Relaxed point defects in PbSnCa2Si2O10 (P-1)

Each is one defect in a periodic cell, named by the atoms that it adds and removes. Nearby atoms may have rearranged, and its site needn't be the most stable one. Unless it was free, the lattice is the bulk crystal's, which may come from another functional.

One O vacancy (Ca12O59Pb6Si12Sn6), relaxed in r2SCAN:
95
Lattice="0.103 7.5518 -6.6817 9.7273 5.356 -0.025 24.3465 2.2931 -6.7825" pbc="T T T"
Sn 29.318 12.53 -13.468
O 30.898 13.734 -12.831
O 33.574 13.973 -12.485
O 23.907 11.478 -11.872
O 29.492 11.482 -11.801
Si 32.146 13.64 -11.783
Si 26.606 13.661 -11.781
Ca 25.615 10.028 -11.562
Ca 19.891 10.061 -11.635
O 26.684 12.2 -11.013
O 32.179 12.203 -10.98
O 16.543 9.41 -10.573
O 22.012 9.376 -10.585
O 27.865 9.454 -10.619
Pb 22.804 11.425 -10.165
Sn 28.453 11.421 -10.139
Pb 24.296 6.034 -9.837
O 19.317 8.049 -9.62
O 13.797 8.128 -9.597
O 25.166 8.132 -9.617
O 18.908 10.637 -9.255
O 30.26 10.682 -9.265
O 24.656 10.672 -9.205
O 13.345 10.627 -9.102
Ca 21.493 7.573 -8.801
Ca 19.988 12.866 -8.794
Ca 15.972 7.441 -8.636
Ca 27.3 7.458 -8.644
Si 18.979 9.19 -8.467
Si 24.753 9.211 -8.451
Si 30.311 9.211 -8.513
O 17.701 6.014 -8.437
Si 13.418 9.16 -8.356
O 16.132 11.321 -8.393
O 21.696 11.441 -8.445
O 23.312 8.806 -7.779
O 28.941 8.951 -7.66
O 6.296 8.843 -7.551
O 11.998 8.818 -7.632
O 17.601 8.902 -7.644
O 21.909 3.752 -7.536
O 20.288 9.061 -7.498
O 8.962 8.968 -7.411
O 14.71 9.053 -7.371
O 26.007 9.135 -7.411
Pb 23.58 5.056 -6.941
Sn 17.86 4.971 -6.76
Pb 12.214 4.936 -6.731
Sn 16.286 10.259 -6.725
Pb 10.594 10.193 -6.597
O 8.15 6.088 -6.059
O 19.435 6.185 -6.131
O 25.215 6.292 -6.096
O 13.848 6.178 -6.001
O 12.264 11.474 -5.981
O 16.533 6.332 -5.859
O 22.138 6.44 -5.94
O 27.891 6.373 -5.919
O 5.226 6.286 -5.824
O 10.837 6.318 -5.699
Si 20.74 6.072 -5.165
O 12.473 3.77 -5.059
O 18.042 3.913 -5.096
O 16.455 9.205 -5.057
Si 3.844 6.017 -4.987
Si 9.396 5.982 -5.01
Si 15.151 6.053 -5.028
Ca 6.903 7.788 -4.909
O 10.742 9.067 -4.891
Ca 18.167 7.761 -4.822
Ca 14.187 2.37 -4.698
Ca 12.533 7.711 -4.668
O 20.835 4.602 -4.431
O 9.488 4.504 -4.278
O 3.923 4.568 -4.198
O 15.248 4.599 -4.244
O 20.385 7.093 -3.912
O 14.827 7.177 -3.859
O 8.959 6.998 -3.786
Sn 5.692 3.793 -3.358
Sn 17.029 3.844 -3.408
Pb 11.365 3.8 -3.34
O 6.272 5.771 -2.871
O 12.149 5.84 -2.864
O 17.623 5.829 -2.928
O 7.467 3.029 -2.483
O 1.99 3.004 -2.355
Ca 8.532 5.204 -1.997
Ca 14.292 5.17 -1.881
Si 7.567 1.574 -1.709
O 4.692 3.74 -1.663
Si 2.055 1.541 -1.628
O 10.244 3.776 -1.637
O 0.631 1.19 -0.911
O 3.315 1.432 -0.605
